Relaxed structures: Fm-3m ScS(100) on Fm-3m La(100)

1 cell of ScS(100) on 1 of La(100), with [01-1] along [011]; the film is strained by +1.0% and +1.0% in the plane and −0.1% along its normal. The learned potential PET-MAD placed the film on the substrate, for up to three pairs of terminations. DFT then relaxed up to 6 Å on each side of the interface, with the rest of the substrate held and the rest of the film rigid, and the same atoms of each slab alone.

The interface (5 La, 5 S and 5 Sc atoms), relaxed in r2SCAN+rVV10:
15
Lattice="3.7156 0 0 0 3.7156 0 0 0 38.4" pbc="T T F"
La 0.004 3.695 7.414
La 1.865 1.846 9.762
La 0 0 12.48
La 1.854 1.865 14.975
La 3.704 0.009 17.552
S 3.693 0.017 20.438
Sc 1.836 1.875 20.539
Sc 3.692 0.018 23.014
S 1.834 1.876 23.05
S 3.691 0.019 25.622
Sc 1.833 1.876 25.622
Sc 3.694 0.017 28.234
S 1.833 1.873 28.16
Sc 1.834 1.872 30.618
S 3.692 0.015 30.913

The strained slab of Fm-3m ScS(100) alone (5 S and 5 Sc atoms), relaxed in r2SCAN+rVV10:
10
Lattice="3.7156 0 0 0 3.7156 0 0 0 24" pbc="T T F"
S 3.685 0.028 6.692
Sc 1.827 1.886 7.026
Sc 3.685 0.029 9.37
S 1.828 1.886 9.464
S 3.686 0.03 12.004
Sc 1.828 1.888 12.004
S 1.828 1.885 14.541
Sc 3.689 0.029 14.616
Sc 1.829 1.884 17
S 3.687 0.027 17.295
